Relaxed structures from a DFT study of atomic O adsorbed on GaN(0001), with three Cl for every four top Ga atoms

They can include metastable forms and reference structures, such as a clean host or a free molecule. Learned potentials proposed many of the starting structures, and made any amorphous part.

A slab (Cl9Ga48H9N48O), relaxed in r2SCAN+rVV10 with the first 57 atoms held:
115
Lattice="11.0056 0 0 -5.5028 9.5311 0 0 0 29" pbc="T T F"
H 1.829 0.009 5
H -0.906 1.589 5
H 1.829 3.167 5
H 7.332 3.187 5
H 4.597 4.766 5
H 7.332 6.345 5
H 1.829 6.364 5
H -0.906 7.943 5
H 1.829 9.522 5
N 7.339 0.003 6.02
N 4.586 1.589 5.954
N 10.085 1.589 6.02
N 1.836 3.18 6.02
N 7.339 3.174 6.02
N -0.917 4.766 5.954
N 4.582 4.766 6.02
N -3.667 6.357 6.02
N 1.836 6.351 6.02
N -0.921 7.943 6.02
N 4.586 7.943 5.954
N -3.667 9.528 6.02
Ga 3.708 0.068 6.603
Ga 0.917 1.589 6.639
Ga 6.341 1.589 6.603
Ga 3.708 3.109 6.603
Ga -1.795 3.245 6.603
Ga 0.838 4.766 6.603
Ga 6.42 4.766 6.639
Ga -1.795 6.286 6.603
Ga 3.708 6.422 6.603
Ga 0.917 7.943 6.639
Ga 6.341 7.943 6.603
Ga 3.708 9.463 6.603
N 3.668 0 8.56
N 9.171 0 8.56
N 0.917 1.589 8.56
N 6.42 1.589 8.56
N -1.834 3.177 8.56
N 3.668 3.177 8.56
N 0.917 4.766 8.56
N 6.42 4.766 8.56
N -1.834 6.354 8.56
N 3.668 6.354 8.56
N -4.586 7.943 8.56
N 0.917 7.943 8.56
Ga 1.834 0 9.198
Ga 7.337 0 9.198
Ga -0.917 1.589 9.198
Ga 4.586 1.589 9.198
Ga 1.834 3.177 9.198
Ga 7.337 3.177 9.198
Ga -0.917 4.766 9.198
Ga 4.586 4.766 9.198
Ga -3.668 6.354 9.198
Ga 1.834 6.354 9.198
Ga -0.917 7.943 9.198
Ga 4.586 7.943 9.198
N 1.845 0.005 11.135
N 7.305 0.004 11.125
N 4.579 1.593 11.134
N 10.086 1.576 11.138
N 1.826 3.177 11.149
N 7.363 3.201 11.137
N -0.902 4.765 11.149
N 1.864 6.364 11.146
N 7.311 6.357 11.144
N -0.919 7.919 11.126
N 4.582 4.745 11.163
N 4.584 7.951 11.151
Ga 6.417 1.624 11.75
Ga 9.131 0 11.766
Ga 0.914 1.58 11.786
Ga -1.807 3.171 11.797
Ga 3.652 3.154 11.824
Ga 0.939 4.786 11.791
Ga 6.416 4.762 11.819
Ga -1.858 6.341 11.772
Ga 3.702 6.353 11.819
Ga 0.909 7.934 11.776
Ga -4.586 7.965 11.799
Ga -1.815 9.518 11.768
N 9.053 0.011 13.704
N 0.905 1.563 13.717
N 6.415 1.673 13.664
N 0.969 4.823 13.747
N -1.889 6.314 13.703
N 0.894 7.926 13.71
N -1.786 9.483 13.695
N 3.623 3.11 13.798
N -1.76 3.159 13.766
N 6.417 4.752 13.766
N 3.753 6.363 13.788
N -4.588 8.004 13.752
Ga 7.21 0.033 14.322
Ga -0.881 4.783 14.336
Ga 1.892 0.028 14.391
Ga 4.61 1.521 14.409
Ga 10.101 1.52 14.4
Ga 1.772 3.163 14.411
Ga 7.382 3.192 14.399
Ga 1.899 6.411 14.398
Ga 7.291 6.371 14.405
Ga -0.935 7.883 14.364
Ga 4.582 8.032 14.4
Ga 4.592 4.712 14.453
Cl 5.923 0.444 16.218
O -1.084 7.447 16.193
Cl 10.301 0.007 16.265
Cl 2.615 0.621 16.392
Cl 0.643 3.227 16.365
Cl 7.884 3.099 16.514
Cl 4.42 4.134 16.541
Cl -0.779 5.839 16.49
Cl 6.857 6.586 16.516
Cl 2.323 7.001 16.464

A slab (Cl9Ga48H9N48O), relaxed in r2SCAN+rVV10 with the first 57 atoms held:
115
Lattice="11.0056 0 0 -5.5028 9.5311 0 0 0 29" pbc="T T F"
H 1.829 0.009 5
H -0.906 1.589 5
H 1.829 3.167 5
H 7.332 3.187 5
H 4.597 4.766 5
H 7.332 6.345 5
H 1.829 6.364 5
H -0.906 7.943 5
H 1.829 9.522 5
N 7.339 0.003 6.02
N 4.586 1.589 5.954
N 10.085 1.589 6.02
N 1.836 3.18 6.02
N 7.339 3.174 6.02
N -0.917 4.766 5.954
N 4.582 4.766 6.02
N -3.667 6.357 6.02
N 1.836 6.351 6.02
N -0.921 7.943 6.02
N 4.586 7.943 5.954
N -3.667 9.528 6.02
Ga 3.708 0.068 6.603
Ga 0.917 1.589 6.639
Ga 6.341 1.589 6.603
Ga 3.708 3.109 6.603
Ga -1.795 3.245 6.603
Ga 0.838 4.766 6.603
Ga 6.42 4.766 6.639
Ga -1.795 6.286 6.603
Ga 3.708 6.422 6.603
Ga 0.917 7.943 6.639
Ga 6.341 7.943 6.603
Ga 3.708 9.463 6.603
N 3.668 0 8.56
N 9.171 0 8.56
N 0.917 1.589 8.56
N 6.42 1.589 8.56
N -1.834 3.177 8.56
N 3.668 3.177 8.56
N 0.917 4.766 8.56
N 6.42 4.766 8.56
N -1.834 6.354 8.56
N 3.668 6.354 8.56
N -4.586 7.943 8.56
N 0.917 7.943 8.56
Ga 1.834 0 9.198
Ga 7.337 0 9.198
Ga -0.917 1.589 9.198
Ga 4.586 1.589 9.198
Ga 1.834 3.177 9.198
Ga 7.337 3.177 9.198
Ga -0.917 4.766 9.198
Ga 4.586 4.766 9.198
Ga -3.668 6.354 9.198
Ga 1.834 6.354 9.198
Ga -0.917 7.943 9.198
Ga 4.586 7.943 9.198
N 7.324 0.011 11.125
N 4.579 1.569 11.136
N 10.092 1.577 11.139
N 7.351 3.206 11.129
N 4.592 4.735 11.14
N -0.909 4.763 11.144
N 1.851 6.367 11.131
N -0.921 7.91 11.136
N 4.582 7.951 11.147
N 1.838 0.01 11.155
N 1.833 3.185 11.156
N 7.315 6.374 11.156
Ga 6.422 1.621 11.746
Ga 9.149 0.004 11.791
Ga 0.911 1.594 11.803
Ga 3.675 3.146 11.796
Ga -1.819 3.17 11.792
Ga 0.924 4.795 11.784
Ga 6.419 4.776 11.81
Ga -1.856 6.326 11.805
Ga 3.694 6.338 11.763
Ga 0.915 7.949 11.761
Ga -4.601 7.971 11.826
Ga -1.821 9.499 11.789
N 9.097 0.02 13.739
N 6.419 1.664 13.658
N -1.804 3.163 13.72
N 0.971 4.841 13.739
N 3.731 6.314 13.69
N 0.918 7.957 13.691
N -1.799 9.438 13.733
N 0.915 1.622 13.754
N 3.688 3.091 13.771
N 6.409 4.786 13.755
N -1.883 6.282 13.754
N 6.372 8.021 13.803
Ga 7.252 0.049 14.335
Ga 1.853 3.202 14.309
Ga 1.908 6.439 14.337
Ga 1.864 0.049 14.426
Ga 4.624 1.48 14.406
Ga -0.92 1.595 14.446
Ga 7.368 3.21 14.368
Ga -0.87 4.736 14.437
Ga 4.594 4.717 14.402
Ga 7.29 6.382 14.434
Ga -0.895 7.837 14.386
Ga 4.504 7.974 14.402
O -0.419 3.742 16.031
Cl 5.95 0.498 16.232
Cl 2.903 7.478 16.216
Cl 10.303 0.659 16.434
Cl 2.65 0.774 16.382
Cl -0.504 6.881 16.362
Cl 7.671 3.341 16.502
Cl 1.184 3.821 16.503
Cl 4.277 4.344 16.538
Cl 6.936 6.755 16.542
